Relaxed surfaces of Hf3Os2InAu (Cmmm)

Miller indices refer to the conventional cell with roughly a = 4.6 Å, b = 25.4 Å, c = 4.6 Å. A slab's termination, or an adsorbate's site, needn't be the most stable one. Unless it was free, the lattice is the bulk crystal's, which may come from another functional.

A (010) slab (2 Au, 6 Hf, 2 In and 4 Os atoms), relaxed in r2SCAN:
14
Lattice="4.4661 0 0 0 4.4952 0 0 0 26.1781" pbc="T T F"
In 0 0 7.575
Au 2.233 2.248 7.95
Hf 2.233 0 9.766
Hf 0 2.248 9.766
Os 0 0 11.395
Os 2.233 2.248 11.427
Hf 2.233 0 13.089
Hf 0 2.248 13.089
Os 0 0 14.783
Os 2.233 2.248 14.751
Hf 2.233 0 16.412
Hf 0 2.248 16.412
Au 2.233 2.248 18.228
In 0 0 18.603

A (010) slab with H added as an adsorbate (4 Au, 1 H, 12 Hf, 4 In and 8 Os atoms), relaxed in r2SCAN with the first 16 atoms held:
29
Lattice="4.4661 4.4952 0 -4.4661 4.4952 0 0 0 26.1781" pbc="T T F"
In 0 0 6.325
In 0 4.495 6.325
Au -2.233 2.248 6.7
Au 2.233 2.248 6.7
Hf 0 2.248 8.516
Hf -2.233 4.495 8.516
Hf 2.233 4.495 8.516
Hf 0 6.743 8.516
Os 0 0 10.145
Os 0 4.495 10.145
Os -2.233 2.248 10.177
Os 2.233 2.248 10.177
Hf 0 2.248 11.839
Hf -2.233 4.495 11.839
Hf 2.233 4.495 11.839
Hf 0 6.743 11.839
Os 0 0 13.495
Os -2.233 2.248 13.503
Os 2.233 2.247 13.503
Os 0 4.495 13.56
Hf 0 2.215 15.172
Hf -2.272 4.495 15.174
Hf 2.272 4.495 15.172
Hf 0 6.776 15.172
Au 2.232 2.249 16.981
Au 2.232 6.741 16.981
In 0.001 4.495 17.343
In -4.463 4.495 17.599
H 4.458 4.495 19.325

A (010) slab with H added as an adsorbate (4 Au, 1 H, 12 Hf, 4 In and 8 Os atoms), relaxed in r2SCAN with the first 16 atoms held:
29
Lattice="4.4661 4.4952 0 -4.4661 4.4952 0 0 0 26.1781" pbc="T T F"
In 0 0 6.325
In 0 4.495 6.325
Au -2.233 2.248 6.7
Au 2.233 2.248 6.7
Hf 0 2.248 8.516
Hf -2.233 4.495 8.516
Hf 2.233 4.495 8.516
Hf 0 6.743 8.516
Os 0 0 10.145
Os 0 4.495 10.145
Os -2.233 2.248 10.177
Os 2.233 2.248 10.177
Hf 0 2.248 11.839
Hf -2.233 4.495 11.839
Hf 2.233 4.495 11.839
Hf 0 6.743 11.839
Os 2.237 2.252 13.513
Os 0.009 4.504 13.509
Os 2.228 6.738 13.496
Os 4.46 4.489 13.555
Hf -0.011 2.259 15.118
Hf -2.218 4.487 15.117
Hf 2.192 4.523 15.227
Hf 0.03 6.706 15.226
Au -2.265 6.709 16.958
Au -2.18 2.302 17.157
In 0.025 0.026 17.327
In -0.002 4.489 17.538
H -1.169 3.322 18.487
